Relaxed structures: Fm-3m Ag(111) on Pnma Sr2Si(100)

20 cells of Ag(111) on 3 of Sr2Si(100), with [1-43] along [011]; the film is strained by +4.8% and −2.9% in the plane and −0.5% along its normal. The learned potential PET-MAD placed the film on the substrate, for up to three pairs of terminations. DFT then relaxed up to 6 Å on each side of the interface, with the rest of the substrate held and the rest of the film rigid, and the same atoms of each slab alone.

The interface (Ag100Si36Sr72), relaxed in r2SCAN+rVV10:
208
Lattice="5.1204 9.5599 0 -10.2409 9.5599 0 0 0 48" pbc="T T F"
Sr -3.839 7.679 6.588
Sr 1.281 7.679 6.588
Sr -3.839 17.239 6.588
Sr -3.842 3.753 7.08
Sr 1.278 3.753 7.08
Sr -3.842 13.313 7.08
Si -1.276 5.834 7.851
Si -6.396 15.394 7.851
Si -1.276 15.394 7.851
Si -8.959 10.506 8.273
Si -3.839 10.506 8.273
Si 1.282 10.506 8.273
Sr -6.398 8.96 8.93
Sr -1.278 8.96 8.93
Sr 3.843 8.96 8.93
Sr -1.274 3.102 9.912
Sr -6.395 12.662 9.912
Sr -1.274 12.662 9.912
Sr -3.834 6.441 10.255
Sr 1.287 6.441 10.255
Sr -3.834 16.001 10.255
Sr -8.962 10.287 11.425
Sr -3.841 10.287 11.425
Sr 1.279 10.287 11.425
Si -6.401 8.579 12.133
Si -1.28 8.579 12.133
Si 3.84 8.579 12.133
Si -3.84 3.799 12.19
Si 1.28 3.799 12.19
Si -3.84 13.358 12.19
Sr -1.28 5.524 12.955
Sr -6.401 15.084 12.955
Sr -1.28 15.084 12.955
Sr -1.28 1.676 14.03
Sr -6.401 11.236 14.03
Sr -1.28 11.236 14.03
Sr -3.84 7.884 14.339
Sr 1.28 7.883 14.339
Sr -3.84 17.443 14.339
Sr -3.84 4.036 15.414
Sr 1.28 4.036 15.414
Sr -3.84 13.595 15.414
Si -1.28 5.761 16.179
Si -8.961 10.541 16.235
Si -3.84 10.541 16.235
Si 1.28 10.541 16.235
Si -6.401 15.321 16.179
Si -1.28 15.321 16.179
Sr -6.401 8.816 17
Sr -1.28 8.816 17
Sr 3.84 8.816 17
Sr -1.28 3.103 18.075
Sr -6.401 12.663 18.075
Sr -1.28 12.663 18.075
Sr -3.84 6.456 18.385
Sr 1.28 6.456 18.385
Sr -3.84 16.016 18.385
Sr -8.961 10.304 19.459
Sr -3.84 10.304 19.459
Sr 1.28 10.304 19.459
Si -6.401 8.579 20.224
Si -1.28 8.579 20.224
Si 3.84 8.579 20.224
Si -3.84 3.799 20.281
Si 1.28 3.799 20.281
Si -3.84 13.358 20.281
Sr -1.28 5.524 21.046
Sr -6.401 15.084 21.046
Sr -1.28 15.084 21.046
Sr -1.28 1.676 22.12
Sr -6.401 11.236 22.12
Sr -1.28 11.236 22.12
Sr -3.84 7.884 22.43
Sr 1.28 7.883 22.43
Sr -3.84 17.443 22.43
Sr -3.84 4.036 23.505
Sr 1.28 4.036 23.505
Sr -3.84 13.595 23.505
Si -1.28 5.761 24.27
Si -8.961 10.541 24.326
Si -3.84 10.541 24.326
Si 1.28 10.541 24.326
Si -6.401 15.321 24.27
Si -1.28 15.321 24.27
Sr -1.289 8.818 25
Sr 3.888 8.83 25.128
Sr -6.449 8.81 25.168
Sr -1.098 2.945 26.119
Sr -6.609 12.487 26.105
Sr -1.261 12.696 26.211
Sr 1.201 6.461 26.493
Sr -3.904 15.984 26.536
Sr -3.763 6.445 26.586
Sr -3.722 10.17 27.579
Sr 1.198 10.151 27.562
Si -1.261 8.509 28.097
Si -6.201 8.533 28.209
Si 3.705 8.54 28.165
Si -3.797 13.342 28.364
Si 1.251 3.538 28.475
Si -3.876 3.715 28.505
Sr -8.919 9.497 29.105
Sr -6.674 15.244 29.278
Sr -1.23 15.174 29.317
Sr -1.237 5.764 29.412
Sr -1.428 2.049 29.593
Sr -6.153 11.684 29.631
Sr -1.201 11.18 30.155
Ag 2.983 8.594 30.648
Ag -5.564 8.667 30.699
Ag -4.033 14.237 30.768
Ag 1.272 3.297 31.116
Ag -3.901 3.958 31.2
Ag -0.372 8.031 31.926
Ag -3.057 9.267 31.913
Ag 1.849 6.204 32.043
Ag -2.974 6.578 32.045
Ag -7.978 7.837 32.024
Ag 1.272 10.354 32.021
Ag -10.067 9.842 32.129
Ag -5.503 16.434 32.093
Ag -5.679 6.237 32.236
Ag -7.287 10.668 32.203
Ag -4.239 11.738 32.166
Ag -1.835 13.396 32.207
Ag -6.415 13.658 32.188
Ag -0.688 4.987 32.273
Ag -1.702 2.437 32.414
Ag -1.196 10.965 33.774
Ag -1.903 8.161 34.333
Ag -2.455 15.727 34.333
Ag 2.148 4.334 34.357
Ag -2.683 5.132 34.367
Ag 0.19 6.332 34.439
Ag 2.995 7.217 34.377
Ag -6.732 9.011 34.366
Ag 0.856 9.079 34.403
Ag 3.639 10.012 34.386
Ag -3.98 10.05 34.413
Ag -8.839 10.999 34.428
Ag 1.533 11.909 34.401
Ag -6.035 11.951 34.408
Ag -0.323 13.897 34.412
Ag -5.198 14.825 34.411
Ag -4.453 17.712 34.402
Ag -0.509 3.396 34.547
Ag -4.592 7.231 34.46
Ag -3.188 12.881 34.499
Ag -0.245 1.695 36.724
Ag -2.294 3.607 36.724
Ag 0.523 4.563 36.724
Ag -4.342 5.519 36.724
Ag -1.526 6.475 36.724
Ag -6.39 7.431 36.724
Ag 1.291 7.431 36.724
Ag -3.574 8.387 36.724
Ag 4.107 8.387 36.724
Ag -8.438 9.343 36.724
Ag -0.757 9.343 36.724
Ag -5.622 10.299 36.724
Ag 2.059 10.299 36.724
Ag -2.806 11.255 36.724
Ag -7.67 12.211 36.724
Ag 0.011 12.211 36.724
Ag -4.854 13.167 36.724
Ag -2.038 14.123 36.724
Ag -6.902 15.079 36.724
Ag -4.086 16.035 36.724
Ag -1.923 1.952 39.048
Ag 0.893 2.908 39.048
Ag -3.971 3.864 39.048
Ag -1.155 4.82 39.048
Ag -6.019 5.776 39.048
Ag 1.661 5.776 39.048
Ag -3.203 6.732 39.048
Ag -8.068 7.688 39.048
Ag -0.387 7.688 39.048
Ag -5.251 8.644 39.048
Ag 2.429 8.644 39.048
Ag -10.116 9.6 39.048
Ag -2.435 9.6 39.048
Ag -7.3 10.556 39.048
Ag 0.381 10.556 39.048
Ag -4.483 11.512 39.048
Ag -1.667 12.468 39.048
Ag -6.531 13.424 39.048
Ag -3.715 14.38 39.048
Ag -5.763 16.292 39.048
Ag -0.781 3.167 41.386
Ag 2.035 4.122 41.386
Ag -2.829 5.079 41.386
Ag -0.013 6.035 41.386
Ag -4.877 6.991 41.386
Ag 2.803 6.99 41.386
Ag -2.061 7.946 41.386
Ag -6.926 8.902 41.386
Ag 0.755 8.902 41.386
Ag -4.109 9.858 41.386
Ag 3.571 9.858 41.386
Ag -8.974 10.814 41.386
Ag -1.293 10.814 41.386
Ag -6.157 11.77 41.386
Ag 1.523 11.77 41.386
Ag -3.341 12.726 41.386
Ag -0.525 13.682 41.386
Ag -5.389 14.638 41.386
Ag -2.573 15.594 41.386
Ag -4.621 17.506 41.386

The strained slab of Fm-3m Ag(111) alone (Ag100), relaxed in r2SCAN+rVV10:
100
Lattice="5.1204 9.5599 0 -10.2409 9.5599 0 0 0 22.4" pbc="T T F"
Ag -1.762 2.156 6.577
Ag 1.055 3.112 6.577
Ag -3.81 4.067 6.577
Ag -0.994 5.024 6.577
Ag -5.858 5.979 6.576
Ag 1.823 5.98 6.577
Ag -3.042 6.935 6.577
Ag -7.906 7.891 6.577
Ag -0.226 7.892 6.577
Ag -5.09 8.848 6.577
Ag 2.59 8.849 6.577
Ag -9.954 9.804 6.577
Ag -2.274 9.804 6.577
Ag -7.138 10.759 6.577
Ag 0.541 10.76 6.577
Ag -4.322 11.716 6.577
Ag -1.506 12.673 6.577
Ag -6.371 13.627 6.576
Ag -3.555 14.584 6.577
Ag -5.604 16.496 6.576
Ag -0.625 3.365 8.884
Ag 2.191 4.321 8.884
Ag -2.673 5.276 8.884
Ag 0.143 6.233 8.884
Ag -4.721 7.188 8.884
Ag 2.959 7.189 8.884
Ag -1.906 8.144 8.884
Ag -6.769 9.1 8.884
Ag 0.911 9.101 8.884
Ag -3.953 10.057 8.884
Ag 3.729 10.056 8.884
Ag -8.817 11.012 8.884
Ag -1.138 11.012 8.884
Ag -6.002 11.969 8.884
Ag 1.68 11.967 8.884
Ag -3.185 12.925 8.884
Ag -0.368 13.88 8.884
Ag -5.234 14.836 8.884
Ag -2.416 15.792 8.884
Ag -4.465 17.703 8.884
Ag -0.255 1.705 11.201
Ag -2.303 3.617 11.201
Ag 0.513 4.573 11.201
Ag -4.351 5.529 11.201
Ag -1.535 6.485 11.201
Ag -6.4 7.441 11.201
Ag 1.281 7.441 11.201
Ag -3.583 8.397 11.201
Ag 4.097 8.397 11.201
Ag -8.448 9.353 11.201
Ag -0.767 9.353 11.201
Ag -5.631 10.309 11.201
Ag 2.049 10.309 11.201
Ag -2.815 11.265 11.201
Ag -7.68 12.221 11.201
Ag 0.001 12.221 11.201
Ag -4.863 13.177 11.201
Ag -2.047 14.133 11.201
Ag -6.912 15.089 11.201
Ag -4.095 16.045 11.201
Ag -1.933 1.963 13.525
Ag 0.884 2.918 13.525
Ag -3.981 3.875 13.525
Ag -1.165 4.83 13.525
Ag -6.029 5.786 13.525
Ag 1.652 5.786 13.525
Ag -3.213 6.742 13.525
Ag -8.077 7.698 13.525
Ag -0.396 7.698 13.525
Ag -5.261 8.654 13.525
Ag 2.42 8.654 13.525
Ag -10.125 9.61 13.525
Ag -2.445 9.61 13.525
Ag -7.309 10.566 13.525
Ag 0.372 10.566 13.525
Ag -4.493 11.522 13.525
Ag -1.677 12.478 13.525
Ag -6.541 13.434 13.525
Ag -3.725 14.39 13.525
Ag -5.773 16.302 13.525
Ag -0.791 3.177 15.863
Ag 2.026 4.133 15.863
Ag -2.839 5.089 15.863
Ag -0.023 6.045 15.863
Ag -4.887 7.001 15.863
Ag 2.794 7.001 15.863
Ag -2.071 7.957 15.863
Ag -6.935 8.913 15.863
Ag 0.746 8.913 15.863
Ag -4.119 9.869 15.863
Ag 3.562 9.869 15.863
Ag -8.983 10.825 15.863
Ag -1.303 10.825 15.863
Ag -6.167 11.781 15.863
Ag 1.514 11.781 15.863
Ag -3.351 12.737 15.863
Ag -0.535 13.693 15.863
Ag -5.399 14.649 15.863
Ag -2.583 15.605 15.863
Ag -4.631 17.517 15.863
